Relaxed crystal structures

SrZn3O4 (Cmc21), relaxed in r2SCAN+rVV10:
{"group": "Cmc2_1", "cell": {"a": 3.337, "b": 23.891, "c": 5.268}, "sites": [["Zn", "4a", 0, 0.0418, -0.0087], ["Zn", "4a", 0, 0.5724, 0.487], ["Zn", "4a", 0, 0.655, 0], ["Sr", "4a", 0, 0.2099, 0.4746], ["O", "4a", 0, 0.0356, 0.3667], ["O", "4a", 0, 0.579, 0.8662], ["O", "4a", 0, 0.6478, 0.3649], ["O", "4a", 0, 0.2056, 0.9438]]}

RaZn3O4 (P3121), relaxed in r2SCAN+rVV10:
{"group": "P3_121", "cell": {"a": 5.463, "c": 13.123}, "sites": [["Zn", "3a", 0.6869, 0, "1/3"], ["Zn", "6c", 0.5977, 0.9752, 0.0817], ["Ra", "3b", 0.64, 0, "5/6"], ["O", "6c", 0.4854, 0.5811, 0.1167], ["O", "6c", 0.2636, 0.926, -0.0094]]}

RaZn3Se4 (P3121), relaxed in r2SCAN+rVV10:
{"group": "P3_121", "cell": {"a": 6.673, "c": 16.279}, "sites": [["Zn", "3a", 0.7175, 0, "1/3"], ["Zn", "6c", 0.5566, 0.9261, 0.0792], ["Ra", "3b", 0.5419, 0, "5/6"], ["Se", "6c", 0.505, 0.5428, 0.1133], ["Se", "6c", 0.213, 0.8856, 0.0026]]}

BaZn3O4 (I-42m), relaxed in r2SCAN+rVV10:
{"group": "I-42m", "cell": {"a": 5.244, "c": 7.898}, "sites": [["Zn", "2a", 0, 0, 0], ["Zn", "4d", 0, 0.5, 0.25], ["Ba", "2b", 0, 0, 0.5], ["O", "8i", 0.2027, 0.2027, 0.1606]]}

BaZn3O4 (P21/m), relaxed in r2SCAN+rVV10:
{"group": "P2_1/m", "cell": {"a": 6.486, "b": 6.739, "c": 5.83, "beta": 106.47}, "sites": [["Zn", "2e", 0.1567, 0.75, 0.197], ["Zn", "4f", 0.1292, 0.512, 0.7225], ["Ba", "2e", 0.4217, 0.25, 0.292], ["O", "2e", 0.1704, 0.25, 0.8717], ["O", "2e", 0.2391, 0.75, 0.9075], ["O", "4f", 0.2029, 0.522, 0.4167]]}

BaZn3O4 (P2/c), relaxed in r2SCAN+rVV10:
{"group": "P2/c", "cell": {"a": 6.01, "b": 7.043, "c": 5.705, "beta": 103.33}, "sites": [["Zn", "2e", 0, 0.0054, 0.25], ["Zn", "4g", 0.1535, 0.3676, 0.1055], ["Ba", "2f", 0.5, 0.7958, 0.25], ["O", "4g", 0.2064, 0.599, 0.9526], ["O", "4g", 0.2063, 0.1047, 0.0383]]}

SrZn3O4 (P2/c), relaxed in r2SCAN+rVV10:
{"group": "P2/c", "cell": {"a": 5.757, "b": 6.892, "c": 5.601, "beta": 104.29}, "sites": [["Zn", "2e", 0, 0.0122, 0.25], ["Zn", "4g", 0.1732, 0.3717, 0.1136], ["Sr", "2f", 0.5, 0.8192, 0.25], ["O", "4g", 0.2104, 0.6164, 0.9694], ["O", "4g", 0.2249, 0.1032, 0.0371]]}

BaCd3S4 (P2/c), relaxed in r2SCAN:
{"group": "P2/c", "cell": {"a": 7.278, "b": 8.825, "c": 7.177, "beta": 102.38}, "sites": [["Cd", "2e", 0, 0.002, 0.25], ["Cd", "4g", 0.1583, 0.372, 0.107], ["Ba", "2f", 0.5, 0.8228, 0.25], ["S", "4g", 0.2185, 0.6224, 0.9709], ["S", "4g", 0.2347, 0.1009, 0.0375]]}

BaZn3S4 (P2), relaxed in r2SCAN:
{"group": "P2", "cell": {"a": 5.437, "b": 5.492, "c": 7.113, "beta": 112.08}, "sites": [["Zn", "1a", 0, 0.5109, 0], ["Zn", "1c", 0.5, -0.0142, 0], ["Zn", "1c", 0.5, 0.5, 0], ["Ba", "1b", 0, 0.2466, 0.5], ["S", "2e", 0.3558, 0.246, 0.2021], ["S", "2e", 0.8523, 0.7377, 0.2138]]}

BaZn3O4 (Ama2), relaxed in r2SCAN+rVV10:
{"group": "Ama2", "cell": {"a": 8.868, "b": 9.63, "c": 5.349}, "sites": [["Zn", "4b", 0.25, 0.145, 0.153], ["Zn", "8c", 0.1113, 0.2973, 0.6641], ["Ba", "4a", 0, 0, 0.6223], ["O", "8c", 0.0791, 0.2375, 0.3201], ["O", "4b", 0.25, 0.1425, 0.7908], ["O", "4b", 0.25, 0.9459, 0.265]]}

BaZn3O4 (R-3m), relaxed in r2SCAN+rVV10:
{"group": "R-3m", "cell": {"a": 6.786, "c": 18.238}, "sites": [["Zn", "18h", 0.1764, 0.8236, 0.046], ["Ba", "6c", 0, 0, 0.1902], ["O", "18h", 0.8472, 0.1528, 0.067], ["O", "6c", 0, 0, 0.4055]]}

RaZn3O4 (P2/c), relaxed in r2SCAN+rVV10:
{"group": "P2/c", "cell": {"a": 6.128, "b": 7.117, "c": 5.755, "beta": 102.88}, "sites": [["Zn", "2e", 0, 0.0039, 0.25], ["Zn", "4g", 0.1441, 0.3661, 0.1014], ["Ra", "2f", 0.5, 0.7867, 0.25], ["O", "4g", 0.2051, 0.59, 0.9433], ["O", "4g", 0.1977, 0.1059, 0.038]]}

BaZn3O4 (P21/m), relaxed in HSEsol:
{"group": "P2_1/m", "cell": {"a": 6.445, "b": 6.724, "c": 5.8, "beta": 106.12}, "sites": [["Zn", "2e", 0.1556, 0.75, 0.196], ["Zn", "4f", 0.1295, 0.5115, 0.7209], ["Ba", "2e", 0.4195, 0.25, 0.2906], ["O", "2e", 0.1709, 0.25, 0.8713], ["O", "2e", 0.2367, 0.75, 0.904], ["O", "4f", 0.2028, 0.522, 0.4145]]}
